Relaxed structures: P63/mmc NiAs(10-10) on Im-3m W(110)

3 cells of NiAs(10-10) on 8 of W(110), with [1-21-3] along [001]; the film is strained by +3.2% and +1.5% in the plane and −2.2% along its normal. The learned potential PET-MAD placed the film on the substrate, for up to three pairs of terminations. DFT then relaxed up to 6 Å on each side of the interface, with the rest of the substrate held and the rest of the film rigid, and the same atoms of each slab alone.

The interface (24 As, 24 Ni and 48 W atoms), relaxed in r2SCAN+rVV10:
96
Lattice="3.6475 5.1584 0 -7.295 5.1584 0 0 0 38.4" pbc="T T F"
W -1.823 1.292 7.345
W 0.913 1.292 7.345
W -5.47 3.871 7.345
W -2.735 3.872 7.345
W 0.001 3.871 7.345
W 2.737 3.871 7.345
W -3.647 6.451 7.345
W -0.911 6.451 7.345
W 0.001 0.001 9.496
W -3.646 2.58 9.496
W -0.911 2.58 9.496
W 1.825 2.581 9.496
W -4.558 5.16 9.496
W -1.823 5.16 9.496
W 0.913 5.16 9.496
W -2.734 7.739 9.496
W -1.824 1.29 11.724
W 0.912 1.29 11.724
W -5.471 3.869 11.724
W -2.736 3.869 11.724
W 0 3.869 11.724
W 2.736 3.869 11.724
W -3.647 6.448 11.724
W -0.912 6.448 11.724
W -0.002 0.001 13.967
W -3.646 2.579 13.967
W -0.915 2.582 13.96
W -4.56 5.159 13.96
W -1.826 5.16 13.962
W 0.914 5.157 13.96
W -5.47 7.736 13.962
W -2.736 7.738 13.96
W -1.824 1.29 16.206
W 0.89 1.288 16.187
W -5.472 3.869 16.187
W -2.731 3.87 16.215
W 0 3.869 16.162
W 2.73 3.869 16.215
W -3.648 6.449 16.188
W -0.891 6.451 16.187
W -4.614 5.175 18.328
W -2.683 7.723 18.328
W 1.784 2.541 18.405
W -0.87 2.633 18.367
W 0.869 5.106 18.368
W -1.785 5.199 18.405
W 0.019 0.029 18.486
W -0.02 7.711 18.487
As -1.825 1.292 20.303
As -3.285 4.603 20.36
As -4.011 8.298 20.36
Ni -1.221 3.592 20.995
Ni 1.222 4.151 20.996
Ni -4.972 6.131 21.047
Ni -2.324 6.77 21.046
Ni -0.022 0.033 21.392
Ni 0.021 7.71 21.393
As 0.586 2.18 22.125
As -0.587 5.563 22.125
As -5.472 3.872 22.175
As -3.648 6.452 23.123
As -2.3 3.066 23.227
As 2.3 4.679 23.227
Ni -0.605 1.699 24.18
Ni -4.229 4.283 24.182
Ni -1.817 5.184 24.188
Ni 0.604 6.047 24.179
Ni -5.479 7.72 24.188
Ni -3.068 8.621 24.183
As 0 3.873 25.17
As -6.08 5.592 25.17
As -1.216 7.312 25.17
As -1.825 1.293 26.227
As -3.04 4.732 26.227
As -4.256 8.171 26.227
Ni -3.639 2.587 27.211
Ni -1.226 3.439 27.209
Ni 1.224 4.306 27.211
Ni 3.637 5.159 27.209
Ni -4.855 6.026 27.211
Ni -2.442 6.878 27.209
As 0.607 2.153 28.118
As -5.472 3.872 28.118
As -0.609 5.591 28.118
As -2.434 3.011 29.37
As 2.429 4.73 29.37
As -3.65 6.45 29.37
Ni -0.56 1.738 30.079
Ni 1.77 2.564 30.083
Ni -4.309 4.283 30.083
Ni -1.776 5.176 30.079
Ni 0.554 6.003 30.083
Ni -2.992 8.615 30.079
As -0.003 3.87 31.104
As -6.082 5.59 31.104
As -1.219 7.309 31.104

The strained slab of P63/mmc NiAs(10-10) alone (24 As and 24 Ni atoms), relaxed in r2SCAN+rVV10:
48
Lattice="3.6475 5.1584 0 -7.295 5.1584 0 0 0 24" pbc="T T F"
As -1.815 1.297 6.615
As -3.041 4.736 6.615
As -4.262 8.172 6.615
Ni -3.598 2.594 7.631
Ni -1.261 3.433 7.638
Ni 1.255 4.323 7.637
Ni 3.605 5.144 7.639
Ni -4.816 6.045 7.637
Ni -2.472 6.877 7.636
As 0.606 2.155 8.346
As -5.46 3.88 8.344
As -0.612 5.594 8.347
As -2.435 3.015 9.603
As 2.43 4.734 9.603
As -3.643 6.458 9.603
Ni -0.601 1.738 10.524
Ni 1.815 2.573 10.52
Ni -4.266 4.298 10.518
Ni -1.816 5.173 10.522
Ni 0.599 6.015 10.522
Ni -3.034 8.616 10.525
As -0.001 3.876 11.487
As -6.08 5.595 11.487
As -1.217 7.315 11.487
As -1.825 1.296 12.544
As -3.041 4.735 12.544
As -4.257 8.174 12.544
Ni -3.64 2.59 13.528
Ni -1.227 3.442 13.526
Ni 1.224 4.309 13.528
Ni 3.636 5.162 13.526
Ni -4.856 6.029 13.528
Ni -2.443 6.881 13.526
As 0.607 2.156 14.435
As -5.473 3.875 14.435
As -0.609 5.595 14.435
As -2.435 3.014 15.687
As 2.429 4.733 15.687
As -3.651 6.453 15.687
Ni -0.561 1.741 16.396
Ni 1.769 2.567 16.4
Ni -4.31 4.286 16.4
Ni -1.777 5.18 16.396
Ni 0.553 6.006 16.4
Ni -2.993 8.618 16.396
As -0.004 3.873 17.421
As -6.083 5.593 17.421
As -1.22 7.312 17.421
